Computed properties of Ba3Lu2Se6 (I4/mmm)

This crystal was modelled from Ba3Lu2O6 (I4/mmm; itself a constructed crystal) by replacing O by Se.

The geometry is from r2SCAN (VASP, 520 eV cutoff) under symmetry constraints. Single-point runs followed with the hybrid HSE06 (VASP). Values from PBEsol (VASP) and the machine-learned potential MACE-MPA-0 follow a separate relaxation.

Computing times, on virtual CPUs of a shared AMD EPYC server
Method | k-points | One run
r2SCAN (VASP) | 5×5×5 | 4.5 min on 8 CPUs
PBEsol (VASP) | 5×5×5 | 3.8 min on 4 CPUs
MS0 (VASP) | 5×5×5 | 3.4 min on 8 CPUs
HSE06 (VASP) | 3×3×3 | 11 min on 16 CPUs
MACE-MPA-0 | n/a | under 1 s on 1 CPU
One run is the wall time to compute the 11-atom cell from scratch, at fixed geometry with those k-points, plus any analysis of its bands, orbitals and charges, which differs between methods.

Optical values are for the mean permittivity over polarisations, from direct transitions, broadened by 0.1 eV or more, and lack excitons, local fields and phonons. They have a k-mesh of their own (8×8×8), which can leave them a few per cent off. For HSE06 they come from the transitions of r2SCAN, all moved by the difference between the direct gaps, which can jump by a few tenths of an eV where that gap changes its k-point or its bands. The onset of absorption is not the band gap. In tests on known crystals, it was typically 23% too low in PBEsol and 8% too low in r2SCAN, but 9% too high with the hybrid HSE06. In tests on transparent crystals, the index at 589 nm was typically 11% too high in PBEsol and 6% too high in r2SCAN, and 3 or 4% off with the hybrid HSE06.

Property | Method and value
Band gap (eV) | r2SCAN gives 1.55, HSE06 gives 2.03, PBEsol gives 1.14
Formation energy (eV/atom) | r2SCAN gives −2.200, PBEsol gives −1.889, MACE-MPA-0 gives −1.905
Volume per atom (Å³) | r2SCAN gives 33.14, PBEsol gives 31.85, MACE-MPA-0 gives 33.59
Onset of strong absorption (10 per μm), in eV | r2SCAN gives 3.09, HSE06 gives 3.48, PBEsol gives 2.65
Reflectance at 589 nm (%) | r2SCAN gives 20.2, HSE06 gives 17.8, PBEsol gives 25.6
Refractive index at 589 nm | r2SCAN gives 2.63, HSE06 gives 2.46, PBEsol gives 3.04

In r2SCAN the gap is direct; the valence edge is mainly Se p; the conduction edge is mainly Lu d.

At 0 K, MACE-MPA-0 finds a vibration that is very soft or unstable.

The crystal is tetragonal (I4/mmm). Its primitive cell in extended XYZ format, in Å:
11
Lattice="0 -5.2945 0 -5.2945 0 0 2.6472 -2.6472 -13.0034" pbc="T T T"
Se -2.647 -2.647 -5.268
Se 0 -5.294 -7.736
Se -2.647 -5.294 -10.905
Se 0 -2.647 -2.098
Se 0 -2.647 -10.905
Se -2.647 -5.294 -2.098
Ba 0 0 0
Ba -2.647 -2.647 -8.465
Ba 0 -5.294 -4.538
Lu -2.647 -2.647 -2.679
Lu 0 -5.294 -10.324

Lu has 5 Se at 2.59 to 2.71 Å.